Relaxed point defects in Hg2BeTe3 (Cmc21)

Each is one defect in a periodic cell, named by the atoms that it adds and removes. Nearby atoms may have rearranged, and its site needn't be the most stable one. Unless it was free, the lattice is the bulk crystal's, which may come from another functional.

One interstitial B atom (BBe12Hg24Te36, net moment 1 μB), relaxed in r2SCAN+rVV10 with the lattice free:
73
Lattice="-13.1352 -0.0399 0.0021 0.0021 -0.0056 -14.4943 19.6649 -11.3034 21.734" pbc="T T T"
Hg 2.031 -1.31 -11.001
Be -6.571 -1.192 -10.902
Hg -2.169 -1.544 -10.805
Te -6.464 -1.03 -8.411
Te 1.989 -1.579 -8.143
Te -1.875 -1.301 -8.018
Be -0.021 -2.662 -7.241
Hg -4.282 -2.381 -7.09
Hg -8.612 -2.191 -7.106
Te -0.039 -2.818 -4.769
Te -8.53 -2.463 -4.362
Te -4.523 -2.338 -4.314
Be -0.015 -5.007 -3.677
Hg 4.39 -5.156 -3.594
Hg 2.054 -1.33 -3.595
Be -6.558 -1.193 -3.648
Hg -4.359 -5.026 -3.467
Hg -2.021 -1.291 -3.393
Te -0.123 -4.816 -1.192
Te -6.57 -1.046 -1.164
Te 4.51 -5.249 -0.786
Te 1.991 -1.537 -0.787
Te 8.553 -5.007 -0.698
Te -1.815 -1.027 -0.639
Be 6.591 -6.312 -0.097
Be -0.092 -2.63 -0.098
Hg -4.224 -2.247 -0.056
Hg -8.57 -2.599 0.021
Hg 1.939 -6.255 0.05
Hg 10.938 -6.305 0.055
Te 6.571 -6.553 2.342
Te -0.049 -2.858 2.412
Te -8.551 -2.408 2.844
Te -4.65 -2.433 2.791
Te -2.021 -6.248 2.875
Te 1.938 -6.192 2.863
Be 6.589 -8.816 3.28
Hg 4.481 -5.09 3.538
Be -0.05 -5 3.59
Hg 11.003 -8.919 3.726
Hg 15.164 -8.847 3.708
Hg 8.62 -5.092 3.657
Te 7.247 -8.253 5.545
Te -0.151 -4.798 6.07
Te 4.498 -5.496 6.356
Te 10.979 -9.079 6.514
Te 15.064 -9.136 6.483
Te 8.535 -4.977 6.515
B 5.533 -7.452 6.653
Hg 1.787 -6.491 7.132
Hg 8.263 -10.222 7.233
Be 13.018 -10.167 7.179
Hg 10.912 -6.377 7.2
Be 6.7 -6.154 7.538
Hg 4.63 -8.931 7.883
Te 13.086 -10.344 9.685
Te 6.659 -6.491 9.914
Te 8.444 -9.938 10.039
Te -1.995 -6.192 10.038
Te 1.94 -6.193 9.995
Te 4.51 -10.052 10.35
Hg 10.99 -8.852 10.816
Be 6.494 -8.753 10.93
Hg 15.13 -8.809 10.916
Te 6.649 -8.531 13.368
Te 11.138 -8.967 13.645
Te 15.058 -8.917 13.73
Hg 8.709 -10.222 14.355
Be 13.101 -10.158 14.456
Hg 4.475 -9.892 14.535
Te 13.093 -10.335 16.943
Te 8.578 -10.04 17.159
Te 4.537 -9.958 17.327
